Relaxed structures from a DFT study of these cases:
- (cyclopentadienyl)tris(dimethylamido)hafnium adsorbed on a full inhibitor layer of methanesulfonic acid (bound by MeSO3H → CH3SO3* + ½ H2; 5.4 per nm²) on bare Cu(111)
- the reaction HfCp(NMe2)3 → Hf(C5H5)(NMe2)2* + NMe2* (HfCp(NMe2)3 = (cyclopentadienyl)tris(dimethylamido)hafnium) at a full inhibitor layer of methanesulfonic acid (bound by MeSO3H → CH3SO3* + ½ H2; 5.4 per nm²) on bare Cu(111)
- the reaction HfCp(NMe2)3 → C11H22HfN3* + H* (by C-H scission; HfCp(NMe2)3 = (cyclopentadienyl)tris(dimethylamido)hafnium) at a full inhibitor layer of methanesulfonic acid (bound by MeSO3H → CH3SO3* + ½ H2; 5.4 per nm²) on bare Cu(111)
- the reaction [CH3O3S]* + HfCp(NMe2)3 → NMe2* + [CH3O3S]Hf(C5H5)(NMe2)2 (HfCp(NMe2)3 = (cyclopentadienyl)tris(dimethylamido)hafnium) at a full inhibitor layer of methanesulfonic acid (bound by MeSO3H → CH3SO3* + ½ H2; 5.4 per nm²) on bare Cu(111)
- (cyclopentadienyl)tris(dimethylamido)hafnium adsorbed on a full inhibitor layer of methanesulfonic acid (bound by MeSO3H → CH3SO3* + ½ H2; 5.4 per nm²), less one molecule per cell, on bare Cu(111)
- the reaction HfCp(NMe2)3 → C11H22HfN3* + H* (by C-H scission; HfCp(NMe2)3 = (cyclopentadienyl)tris(dimethylamido)hafnium) at a full inhibitor layer of methanesulfonic acid (bound by MeSO3H → CH3SO3* + ½ H2; 5.4 per nm²), less one molecule per cell, on bare Cu(111)
- the reaction [CH3O3S]* + HfCp(NMe2)3 → NMe2* + [CH3O3S]Hf(C5H5)(NMe2)2* (HfCp(NMe2)3 = (cyclopentadienyl)tris(dimethylamido)hafnium) at a full inhibitor layer of methanesulfonic acid (bound by MeSO3H → CH3SO3* + ½ H2; 5.4 per nm²), less one molecule per cell, on bare Cu(111)
- the reaction HfCp(NMe2)3 → Hf(C5H5)(NMe2)2* + NMe2* (HfCp(NMe2)3 = (cyclopentadienyl)tris(dimethylamido)hafnium) at a full inhibitor layer of methanesulfonic acid (bound by MeSO3H → CH3SO3* + ½ H2; 5.4 per nm²), less one molecule per cell, on bare Cu(111)

They can include metastable forms and reference structures, such as a clean host or a free molecule. Learned potentials proposed many of the starting structures, and made any amorphous part.

A slab (C19Cu108H47HfN3O24S8), relaxed in r2SCAN+rVV10 with the first 54 atoms held:
210
Lattice="13.0813 0 0 -6.5407 11.3288 0 0 0 30" pbc="T T F"
Cu 2.907 0 6
Cu 7.267 0 6
Cu 11.628 0 6
Cu 0.727 1.259 6
Cu 5.087 1.259 6
Cu 9.448 1.259 6
Cu -1.454 2.518 6
Cu 2.907 2.518 6
Cu 7.267 2.518 6
Cu 0.727 3.776 6
Cu 5.087 3.776 6
Cu 9.448 3.776 6
Cu -1.454 5.035 6
Cu 2.907 5.035 6
Cu 7.267 5.035 6
Cu -3.634 6.294 6
Cu 0.727 6.294 6
Cu 5.087 6.294 6
Cu -1.454 7.553 6
Cu 2.907 7.553 6
Cu 7.267 7.553 6
Cu -3.634 8.811 6
Cu 0.727 8.811 6
Cu 5.087 8.811 6
Cu -5.814 10.07 6
Cu -1.453 10.07 6
Cu 2.907 10.07 6
Cu 1.454 0 8.056
Cu 5.814 0 8.056
Cu 10.174 0 8.056
Cu -0.727 1.259 8.056
Cu 3.634 1.259 8.056
Cu 7.994 1.259 8.056
Cu 1.454 2.518 8.056
Cu 5.814 2.518 8.056
Cu 10.174 2.518 8.056
Cu -0.727 3.776 8.056
Cu 3.634 3.776 8.056
Cu 7.994 3.776 8.056
Cu -2.907 5.035 8.056
Cu 1.454 5.035 8.056
Cu 5.814 5.035 8.056
Cu -0.727 6.294 8.056
Cu 3.634 6.294 8.056
Cu 7.994 6.294 8.056
Cu -2.907 7.553 8.056
Cu 1.454 7.553 8.056
Cu 5.814 7.553 8.056
Cu -5.087 8.811 8.056
Cu -0.727 8.811 8.056
Cu 3.634 8.811 8.056
Cu -2.907 10.07 8.056
Cu 1.454 10.07 8.056
Cu 5.814 10.07 8.056
Cu -0.009 7.537 10.036
Cu 2.16 1.228 10.088
Cu 6.539 1.24 10.097
Cu 10.886 1.249 10.141
Cu -0.011 2.506 10.145
Cu 4.367 2.5 10.084
Cu 8.718 2.491 10.1
Cu 2.156 3.759 10.084
Cu 6.539 3.764 10.129
Cu 10.896 3.753 10.111
Cu -0.01 5.01 10.109
Cu 4.362 5.02 10.1
Cu 8.708 5.025 10.122
Cu -2.2 6.266 10.101
Cu 2.17 6.281 10.098
Cu 6.542 6.281 10.133
Cu 4.337 7.517 10.088
Cu 8.721 7.544 10.139
Cu -2.203 8.809 10.119
Cu 2.175 8.783 10.111
Cu 6.536 8.799 10.068
Cu -4.366 10.051 10.133
Cu -0.004 10.063 10.121
Cu 4.334 10.069 10.088
Cu -2.184 11.315 10.113
Cu 2.176 11.304 10.123
Cu 6.531 11.315 10.121
Cu 2.895 2.506 12.039
Cu 5.037 8.778 12.012
Cu 0.751 1.255 12.147
Cu 5.102 1.292 12.109
Cu 7.252 2.515 12.115
Cu 9.418 3.734 12.087
Cu 5.038 3.766 12.123
Cu -1.427 5.009 12.108
Cu 2.882 5.001 12.083
Cu 0.713 6.296 12.099
Cu 5.069 6.311 12.143
Cu -1.441 7.526 12.072
Cu 7.238 7.55 12.129
Cu 0.705 8.771 12.116
Cu -1.439 10.039 12.149
Cu 7.24 10.041 12.118
Cu 5.044 11.246 12.12
Cu -3.657 11.321 12.12
Cu 0.711 11.296 12.148
Cu 9.447 1.21 12.172
Cu 11.616 2.495 12.171
Cu 0.756 3.777 12.211
Cu 7.26 5.023 12.183
Cu 9.432 6.314 12.165
Cu 2.906 7.473 12.176
Cu -3.605 8.796 12.221
Cu 2.875 9.992 12.161
H -0.037 7.548 13.012
O 8.1 1.11 13.798
O 6.97 8.83 13.893
O 3.066 0.213 14.117
O 9.48 3.759 14.09
O -1.465 4.982 14.133
O 2.247 9.649 14.123
O 5.252 11.171 14.121
O 0.684 1.264 14.192
O 5.222 1.277 14.182
O 11.556 2.253 14.221
O 4.748 3.989 14.163
O 2.673 7.282 14.237
O -1.445 10.164 14.196
O 1.377 4.545 14.253
O 7.028 4.826 14.333
O -3.545 6.179 14.294
O 5.185 6.394 14.278
O -3.755 8.771 14.364
S 4.45 0.093 14.604
S 12.365 1.103 14.635
S 10.225 4.918 14.605
S 5.621 5.057 14.686
H 4.941 8.983 14.717
H -1.594 7.649 14.939
H 0.146 6.96 15.02
S 2.66 8.537 15.003
S -5.075 8.929 14.983
S 8.134 0.866 15.321
H 7.702 6.642 15.471
C -0.716 7.377 15.526
H 3.389 3.271 15.633
C 4.263 8.945 15.563
H 2.026 2.134 15.65
H 6.446 2.399 15.662
H 8.045 3.192 15.683
S 1.291 4.342 15.713
O 0.678 11.153 15.701
O 9.493 0.738 15.787
O -5.229 10.091 15.821
C 7.471 2.338 16.017
C 7.692 7.56 16.047
H 4.168 9.929 16.017
C 2.43 3.046 16.092
O 0.001 3.939 16.211
O 1.84 8.421 16.215
H 4.585 8.2 16.28
C 4.331 0.1 16.357
C 12.378 0.996 16.384
C 10.259 4.697 16.35
C 5.447 4.951 16.434
O 1.794 5.544 16.445
H 10.545 3.661 16.522
H 6.731 7.759 16.517
H 12.992 0.134 16.633
H 4.384 5.023 16.649
H -3.039 10.772 16.615
H 11.346 0.878 16.699
H 4.108 1.12 16.662
H 9.258 4.903 16.728
H -2.559 8.469 16.657
H -0.281 1.928 16.752
H 5.837 3.993 16.764
H -2.073 5.357 16.78
N -0.677 7.539 16.785
H 8.476 7.555 16.802
H -1.255 11.099 16.756
H 5.975 5.769 16.915
H 7.516 2.202 17.098
H 2.502 2.962 17.176
H 3.783 6.827 17.161
C -1.868 8.097 17.416
H 0.812 10.112 17.628
Hf 1.234 7.076 18.032
H -2.355 7.327 18.018
H -1.575 8.899 18.092
C 3.645 6.978 18.218
H 4.226 9.109 18.546
H 1.211 4.031 18.61
C 0.793 10.06 18.714
H 3.162 4.902 18.915
H -0.475 3.725 19.009
C 3.991 8.138 18.961
N 0.113 5.753 19.129
H -0.11 10.58 19.078
H 1.658 10.628 19.091
C 3.337 5.942 19.152
N 0.828 8.691 19.186
C 0.401 4.339 19.266
H -1.933 5.53 19.625
H -1.247 7.141 19.941
C -1.032 6.074 19.955
H 0.69 4.097 20.301
C 3.909 7.819 20.32
C 3.494 6.481 20.441
C 0.787 8.656 20.634
H -0.86 5.783 21.003
H 0.858 7.636 21.009
H -0.14 9.112 21.015
H 4.076 8.504 21.139
H 1.632 9.217 21.055
H 3.307 5.956 21.368

A slab (C8Cu108H24O24S8), relaxed in r2SCAN+rVV10 with the first 54 atoms held:
172
Lattice="13.0813 0 0 -6.5407 11.3288 0 0 0 25" pbc="T T F"
Cu 2.907 0 6
Cu 7.267 0 6
Cu 11.628 0 6
Cu 0.727 1.259 6
Cu 5.087 1.259 6
Cu 9.448 1.259 6
Cu -1.454 2.518 6
Cu 2.907 2.518 6
Cu 7.267 2.518 6
Cu 0.727 3.776 6
Cu 5.087 3.776 6
Cu 9.448 3.776 6
Cu -1.454 5.035 6
Cu 2.907 5.035 6
Cu 7.267 5.035 6
Cu -3.634 6.294 6
Cu 0.727 6.294 6
Cu 5.087 6.294 6
Cu -1.454 7.553 6
Cu 2.907 7.553 6
Cu 7.267 7.553 6
Cu -3.634 8.811 6
Cu 0.727 8.811 6
Cu 5.087 8.811 6
Cu -5.814 10.07 6
Cu -1.453 10.07 6
Cu 2.907 10.07 6
Cu 1.454 0 8.056
Cu 5.814 0 8.056
Cu 10.174 0 8.056
Cu -0.727 1.259 8.056
Cu 3.634 1.259 8.056
Cu 7.994 1.259 8.056
Cu 1.454 2.518 8.056
Cu 5.814 2.518 8.056
Cu 10.174 2.518 8.056
Cu -0.727 3.776 8.056
Cu 3.634 3.776 8.056
Cu 7.994 3.776 8.056
Cu -2.907 5.035 8.056
Cu 1.454 5.035 8.056
Cu 5.814 5.035 8.056
Cu -0.727 6.294 8.056
Cu 3.634 6.294 8.056
Cu 7.994 6.294 8.056
Cu -2.907 7.553 8.056
Cu 1.454 7.553 8.056
Cu 5.814 7.553 8.056
Cu -5.087 8.811 8.056
Cu -0.727 8.811 8.056
Cu 3.634 8.811 8.056
Cu -2.907 10.07 8.056
Cu 1.454 10.07 8.056
Cu 5.814 10.07 8.056
Cu 2.164 1.236 10.099
Cu 6.535 1.249 10.107
Cu 10.883 1.239 10.145
Cu -0.012 2.51 10.139
Cu 4.365 2.502 10.113
Cu 8.725 2.501 10.118
Cu 10.895 3.746 10.113
Cu 2.17 3.75 10.096
Cu 6.542 3.774 10.136
Cu 0.016 5.015 10.105
Cu 4.35 5.007 10.125
Cu 8.714 5.024 10.144
Cu 2.178 6.249 10.092
Cu -2.208 6.262 10.082
Cu 6.54 6.284 10.139
Cu -0.007 7.532 10.082
Cu 4.347 7.521 10.076
Cu -2.216 8.802 10.101
Cu 2.173 8.784 10.063
Cu 6.539 8.786 10.075
Cu -4.358 10.056 10.116
Cu -0.011 10.082 10.085
Cu 4.338 10.06 10.091
Cu -2.188 11.326 10.11
Cu 2.166 11.311 10.117
Cu 6.517 11.32 10.096
Cu 8.707 7.537 10.156
Cu -1.396 5.022 12.047
Cu 0.673 8.817 12.032
Cu 0.735 1.213 12.122
Cu 5.109 1.278 12.148
Cu 2.911 2.477 12.089
Cu 7.272 2.527 12.121
Cu 9.432 3.743 12.147
Cu 0.721 6.309 12.136
Cu 5.042 6.296 12.113
Cu -1.462 7.53 12.054
Cu 2.92 7.496 12.066
Cu 5.052 8.772 12.053
Cu -1.456 10.018 12.082
Cu 2.887 9.992 12.117
Cu 7.232 10.043 12.061
Cu 5.037 11.214 12.143
Cu -3.652 11.318 12.132
Cu 7.246 0.006 12.154
Cu 9.447 1.205 12.188
Cu 11.609 2.471 12.17
Cu 0.731 3.735 12.183
Cu 5.082 3.741 12.166
Cu 2.896 4.964 12.155
Cu 7.273 5.044 12.195
Cu -3.631 6.314 12.175
Cu 7.217 7.563 12.196
Cu -3.659 8.805 12.21
O 8.161 1.057 13.837
O 1.921 6.973 13.821
O 1.551 9.351 13.811
O 1.935 3.989 13.881
O -1.251 4.958 14.025
O 3.121 0.093 14.133
O 0.684 1.103 14.127
O 6.851 8.314 14.14
O -1.389 10.028 14.078
O 11.593 2.163 14.183
O 9.618 3.874 14.18
O -3.259 6.286 14.244
O 4.853 6.314 14.159
O -3.862 8.79 14.224
O 5.209 11.056 14.184
O 5.281 1.13 14.251
O 5.041 3.885 14.25
O 7.053 5.242 14.3
S 12.374 0.995 14.622
S -2.613 5.009 14.581
S -2.032 11.249 14.593
S 5.627 5.172 14.668
S 1.579 8.142 14.712
S 7.974 8.765 15.01
H 3.854 8.541 15.142
S 8.222 0.914 15.373
S 1.846 4.059 15.414
O 0.39 7.936 15.474
H 2.221 1.743 15.6
H 6.444 2.414 15.635
H 3.743 2.683 15.588
H 8.029 3.246 15.563
O -5.382 9.977 15.737
O 9.588 0.911 15.827
H 8.127 6.55 15.822
C 2.965 8.409 15.759
O 0.87 11.145 15.834
O 0.487 3.912 15.872
O 2.562 5.209 15.918
C 7.478 2.401 15.967
C 2.726 2.633 15.97
C -2.407 4.907 16.318
C 8.197 7.535 16.266
H 2.742 9.316 16.321
C -2.1 11.037 16.333
C 12.464 1.014 16.369
C 5.529 5.252 16.42
H 3.048 7.529 16.392
H -1.937 3.944 16.511
H -2.837 10.256 16.506
H -0.184 1.978 16.632
H -1.74 5.715 16.614
H 0.022 0.182 16.651
H 11.451 0.903 16.741
H 4.48 5.101 16.673
H 5.858 6.243 16.717
H -3.899 7.699 16.698
H -1.102 10.753 16.656
H 4.116 0.641 16.785
H 6.174 4.483 16.838
H 9.698 4.981 16.792
H 7.427 7.715 17.015
H 7.551 2.354 17.054
H 2.705 2.68 17.059

A slab (C19Cu108H47HfN3O24S8), relaxed in r2SCAN+rVV10 with the first 54 atoms held:
210
Lattice="13.0813 0 0 -6.5407 11.3288 0 0 0 30" pbc="T T F"
Cu 2.907 0 6
Cu 7.267 0 6
Cu 11.628 0 6
Cu 0.727 1.259 6
Cu 5.087 1.259 6
Cu 9.448 1.259 6
Cu -1.454 2.518 6
Cu 2.907 2.518 6
Cu 7.267 2.518 6
Cu 0.727 3.776 6
Cu 5.087 3.776 6
Cu 9.448 3.776 6
Cu -1.454 5.035 6
Cu 2.907 5.035 6
Cu 7.267 5.035 6
Cu -3.634 6.294 6
Cu 0.727 6.294 6
Cu 5.087 6.294 6
Cu -1.454 7.553 6
Cu 2.907 7.553 6
Cu 7.267 7.553 6
Cu -3.634 8.811 6
Cu 0.727 8.811 6
Cu 5.087 8.811 6
Cu -5.814 10.07 6
Cu -1.453 10.07 6
Cu 2.907 10.07 6
Cu 1.454 0 8.056
Cu 5.814 0 8.056
Cu 10.174 0 8.056
Cu -0.727 1.259 8.056
Cu 3.634 1.259 8.056
Cu 7.994 1.259 8.056
Cu 1.454 2.518 8.056
Cu 5.814 2.518 8.056
Cu 10.174 2.518 8.056
Cu -0.727 3.776 8.056
Cu 3.634 3.776 8.056
Cu 7.994 3.776 8.056
Cu -2.907 5.035 8.056
Cu 1.454 5.035 8.056
Cu 5.814 5.035 8.056
Cu -0.727 6.294 8.056
Cu 3.634 6.294 8.056
Cu 7.994 6.294 8.056
Cu -2.907 7.553 8.056
Cu 1.454 7.553 8.056
Cu 5.814 7.553 8.056
Cu -5.087 8.811 8.056
Cu -0.727 8.811 8.056
Cu 3.634 8.811 8.056
Cu -2.907 10.07 8.056
Cu 1.454 10.07 8.056
Cu 5.814 10.07 8.056
Cu 2.168 1.225 10.106
Cu 10.9 1.225 10.109
Cu -0.006 2.499 10.131
Cu 4.364 2.512 10.103
Cu 8.7 2.502 10.068
Cu 10.909 3.74 10.087
Cu 2.164 3.77 10.12
Cu 6.53 3.757 10.117
Cu -0.005 5.015 10.074
Cu 8.73 5.051 10.078
Cu -2.198 6.283 10.078
Cu 2.191 6.268 10.117
Cu 6.512 6.282 10.078
Cu -4.325 7.541 10.115
Cu 4.345 7.517 10.113
Cu -0.001 7.557 10.082
Cu -2.202 8.809 10.106
Cu 2.173 8.788 10.13
Cu 6.537 8.799 10.058
Cu -4.361 10.024 10.099
Cu 4.333 10.056 10.1
Cu -2.202 11.308 10.111
Cu 2.143 11.299 10.13
Cu 6.534 11.323 10.108
Cu 6.526 1.239 10.164
Cu 4.345 5.02 10.173
Cu -0.005 10.068 10.151
Cu 9.444 3.776 12.036
Cu -1.458 7.513 12.048
Cu 7.299 7.58 12.027
Cu 5.036 1.254 12.134
Cu 9.431 1.251 12.066
Cu 2.883 2.502 12.072
Cu 0.669 3.774 12.145
Cu -1.475 5.036 12.075
Cu 7.318 5.069 12.058
Cu 0.7 6.286 12.056
Cu 2.939 7.49 12.148
Cu 5.111 8.772 12.07
Cu -1.483 10.008 12.101
Cu 7.232 10.015 12.066
Cu 2.91 10.072 12.149
Cu -3.741 11.236 12.098
Cu 5.08 11.26 12.143
Cu 0.73 1.256 12.154
Cu 7.288 2.549 12.157
Cu 11.554 2.509 12.158
Cu 5.105 3.762 12.173
Cu 2.873 4.993 12.226
Cu -3.582 6.293 12.231
Cu 5.154 6.292 12.211
Cu 0.68 8.763 12.154
Cu 7.25 0.012 12.275
O 8.074 2.552 14.042
O 4.394 1.205 14.084
O 0.227 4.289 14.069
N -3.239 6.275 14.144
Cu 7.891 6.449 14.083
O -1.56 10.143 14.077
O 0.622 1.415 14.214
O 11.382 2.195 14.203
O 5.194 3.785 14.185
O 2.584 4.809 14.232
O 2.934 7.567 14.182
O 0.774 8.705 14.181
O 2.864 9.984 14.181
O -3.878 10.829 14.175
O 5.343 11.137 14.203
O 7.192 0.325 14.336
O 5.234 6.224 14.255
H -2.987 8.35 14.303
H 9.697 4.184 14.464
S 2.182 8.75 14.621
S -2.495 11.179 14.558
S 12.322 1.144 14.653
C -2.661 7.442 14.803
H -1.561 7.397 14.806
S 5.615 4.97 14.938
C -2.922 5.067 14.908
S 1.306 4.772 14.983
H -1.839 4.913 14.966
O 7.325 8.178 14.993
S 7.603 1.549 15.051
O 7.056 4.986 15.239
H 9.713 0.567 15.39
O 0.934 5.998 15.645
H 1.846 2.619 15.765
H 9.766 5.168 15.93
H -2.989 7.491 15.856
C 9.034 1.153 16.001
O 6.631 2.05 15.988
H -5.334 10.568 16.141
C 1.539 3.552 16.227
H 9.478 2.094 16.323
H 3.775 5.292 16.314
S 6.84 8.451 16.347
C -2.317 11.2 16.295
C 12.303 1.136 16.419
C 2.166 8.766 16.372
H 5.186 0.346 16.483
C 4.793 4.961 16.491
O 5.432 8.693 16.481
H -2.316 10.163 16.628
H 11.725 0.276 16.75
H 1.719 7.825 16.686
H 3.198 8.861 16.705
H 1.557 9.614 16.677
H 3.415 0.439 16.761
H 0.246 1.068 16.778
H 11.864 2.063 16.776
H 0.619 3.436 16.795
H 8.702 0.586 16.869
H 2.306 3.906 16.91
H 4.838 3.946 16.886
C -5.316 9.815 16.926
H 5.323 5.669 17.125
H -4.295 9.466 17.067
O 7.26 7.289 17.246
H 7.741 4.22 17.329
H -1.274 8.158 17.946
H -5.727 10.19 17.867
O 2.114 1.296 18.146
H 10.301 4.569 18.09
C 8.087 4.465 18.323
H -1.728 6.499 18.33
C 9.427 4.669 18.717
C -1.741 7.519 18.71
H -2.519 10.002 18.81
Hf 8.241 6.926 19.028
N -3.091 7.97 19.007
H 5.342 8.011 19.017
O 0.207 2.486 19.096
S 1.161 1.398 19.265
H 6.189 4.593 19.486
C 7.267 4.667 19.459
C -3.044 9.343 19.512
O 0.543 0.108 19.584
H -1.101 7.563 19.603
H -4.041 9.759 19.662
C 5.679 8.373 19.991
H 5.53 9.459 20.017
C 9.441 5.005 20.094
N 7.083 8.059 20.203
H 2.647 2.765 20.498
H -2.493 9.389 20.463
C 8.102 4.995 20.557
C 2.149 1.816 20.687
H -2.76 5.209 20.685
H 2.883 1.028 20.844
H 5.049 7.916 20.767
H 1.49 1.9 21.549
C 7.539 8.513 21.505
H 7.773 5.207 21.564
H 7.467 9.605 21.574
H -4.497 8.233 21.674
H 6.939 8.073 22.313

A slab (C19Cu108H47HfN3O24S8), relaxed in r2SCAN+rVV10 with the first 54 atoms held:
210
Lattice="13.0813 0 0 -6.5407 11.3288 0 0 0 30" pbc="T T F"
Cu 2.907 0 6
Cu 7.267 0 6
Cu 11.628 0 6
Cu 0.727 1.259 6
Cu 5.087 1.259 6
Cu 9.448 1.259 6
Cu -1.454 2.518 6
Cu 2.907 2.518 6
Cu 7.267 2.518 6
Cu 0.727 3.776 6
Cu 5.087 3.776 6
Cu 9.448 3.776 6
Cu -1.454 5.035 6
Cu 2.907 5.035 6
Cu 7.267 5.035 6
Cu -3.634 6.294 6
Cu 0.727 6.294 6
Cu 5.087 6.294 6
Cu -1.454 7.553 6
Cu 2.907 7.553 6
Cu 7.267 7.553 6
Cu -3.634 8.811 6
Cu 0.727 8.811 6
Cu 5.087 8.811 6
Cu -5.814 10.07 6
Cu -1.453 10.07 6
Cu 2.907 10.07 6
Cu 1.454 0 8.056
Cu 5.814 0 8.056
Cu 10.174 0 8.056
Cu -0.727 1.259 8.056
Cu 3.634 1.259 8.056
Cu 7.994 1.259 8.056
Cu 1.454 2.518 8.056
Cu 5.814 2.518 8.056
Cu 10.174 2.518 8.056
Cu -0.727 3.776 8.056
Cu 3.634 3.776 8.056
Cu 7.994 3.776 8.056
Cu -2.907 5.035 8.056
Cu 1.454 5.035 8.056
Cu 5.814 5.035 8.056
Cu -0.727 6.294 8.056
Cu 3.634 6.294 8.056
Cu 7.994 6.294 8.056
Cu -2.907 7.553 8.056
Cu 1.454 7.553 8.056
Cu 5.814 7.553 8.056
Cu -5.087 8.811 8.056
Cu -0.727 8.811 8.056
Cu 3.634 8.811 8.056
Cu -2.907 10.07 8.056
Cu 1.454 10.07 8.056
Cu 5.814 10.07 8.056
Cu 2.177 1.242 10.148
Cu 6.53 1.246 10.102
Cu 10.898 1.229 10.147
Cu -0.016 2.48 10.143
Cu 4.358 2.517 10.148
Cu 8.718 2.491 10.059
Cu 10.908 3.728 10.075
Cu 2.156 3.751 10.102
Cu 6.522 3.757 10.086
Cu -0.011 5.008 10.073
Cu 4.367 5.013 10.145
Cu 8.737 5.061 10.064
Cu -2.198 6.297 10.083
Cu 2.171 6.258 10.084
Cu 6.515 6.291 10.068
Cu -0.043 7.546 10.13
Cu 4.35 7.527 10.083
Cu -4.34 7.563 10.134
Cu -2.204 8.811 10.131
Cu 2.147 8.8 10.106
Cu 6.555 8.8 10.077
Cu -0.017 10.028 10.118
Cu -4.337 10.062 10.136
Cu 4.327 10.056 10.107
Cu -2.185 11.319 10.14
Cu 2.177 11.301 10.103
Cu 6.533 11.295 10.128
Cu 9.438 3.782 12.02
Cu -1.473 4.994 12.039
Cu 7.292 5.056 12.011
Cu 0.698 1.234 12.147
Cu 9.383 1.225 12.111
Cu 2.903 2.537 12.142
Cu 7.301 2.546 12.108
Cu 0.639 3.767 12.132
Cu 2.897 5.058 12.119
Cu 0.707 6.251 12.071
Cu 2.894 7.511 12.065
Cu 7.263 7.5 12.068
Cu 5.071 8.78 12.056
Cu -1.44 10.02 12.128
Cu 7.311 9.952 12.087
Cu 0.707 11.294 12.072
Cu 2.914 0.018 12.175
Cu 5.146 1.318 12.163
Cu 11.55 2.493 12.226
Cu 5.178 3.82 12.24
Cu 9.442 6.245 12.234
Cu 5.083 6.331 12.187
Cu -1.52 7.515 12.166
Cu 0.689 8.708 12.205
Cu 2.857 10 12.182
Cu 5.017 11.267 12.155
N -2.621 7.044 13.726
H -3.785 8.801 13.718
O 2.953 3.847 13.801
O 8.883 1.609 14.04
Cu 8.569 4.816 13.99
O 0.58 0.979 14.131
O 7.292 9.858 14.089
O -1.298 10.164 14.124
O 2.485 10.167 14.135
O 3.142 0.061 14.224
O 5.259 1.273 14.243
O 0.552 3.918 14.154
O 5.215 6.493 14.228
O 0.918 8.315 14.193
O 5.119 10.922 14.208
O 11.171 2.453 14.274
O 5.662 4.093 14.331
H -1.428 5.36 14.307
C -3.409 8.063 14.423
S 4.56 0.039 14.645
S 6.541 11.031 14.593
C -1.876 6.268 14.729
S 1.856 4.136 14.815
S 9.855 2.311 14.913
S 5.86 5.394 14.988
H -4.252 7.615 14.96
S 1.712 9.262 15.03
H -1.065 6.882 15.14
H 3.514 7.743 15.155
H -2.78 8.574 15.158
O 7.284 5.666 15.262
O 9.311 3.606 15.365
O 2.013 5.446 15.391
H 2.103 1.945 15.543
H -2.529 5.965 15.559
C 2.914 8.293 15.878
H 10.269 0.314 15.983
C 2.054 2.912 16.037
O 0.951 9.977 16.019
C 10.026 1.311 16.345
C 6.682 11.02 16.323
H 4.011 5.328 16.409
C -1.965 11.26 16.393
H 2.382 7.604 16.53
H 3.534 8.979 16.455
H 2.973 3.125 16.579
C 5.088 5.363 16.564
H -5.335 11.05 16.553
H -0.318 0.593 16.729
H 1.188 2.949 16.704
H 6.236 10.101 16.701
H -2.459 10.327 16.665
H -0.922 11.239 16.703
H 4.025 0.776 16.806
H 9.064 1.315 16.855
H 10.807 1.724 16.984
H -0.066 6.086 17.034
H 5.454 4.483 17.091
H 5.39 6.275 17.08
H -1.041 8.3 17.262
H 10.786 3.93 17.449
H 8.131 4.279 17.508
O 6.592 8.104 17.589
O -4.058 7.758 17.886
C -0.304 5.881 18.089
O -0.069 2.332 18.19
H -0.449 4.809 18.203
C 10.173 3.974 18.334
C -1.166 8.063 18.329
O 2.044 1.125 18.378
C 8.771 4.155 18.37
N -1.453 6.647 18.53
S 7.683 8.007 18.521
H 0.59 6.163 18.667
H -1.957 8.7 18.731
H -0.227 8.345 18.827
H -4.969 10.318 18.773
S 0.946 1.78 19.107
H 2.113 3.849 19.115
Hf -3.296 6.221 19.318
C -5.256 9.498 19.43
O 7.567 6.901 19.507
C 10.644 3.913 19.666
C 8.378 4.191 19.732
C 1.698 3.199 19.885
H 6.864 9.725 19.887
H -1.413 3.751 19.961
H 7.376 4.359 20.095
O 0.382 0.978 20.174
H -4.493 9.345 20.193
H 2.484 2.844 20.549
H 0.94 3.734 20.455
C 9.531 4.04 20.53
H -0.923 7.461 20.92
N -2.984 7.114 21.139
H 9.562 4.032 21.609
C -1.695 7.49 21.687
H 8.121 6.819 21.813
H -1.73 8.504 22.111
C -3.985 7.122 22.191
H -1.396 6.814 22.502
H -4.09 8.127 22.625
H -3.704 6.448 23.013
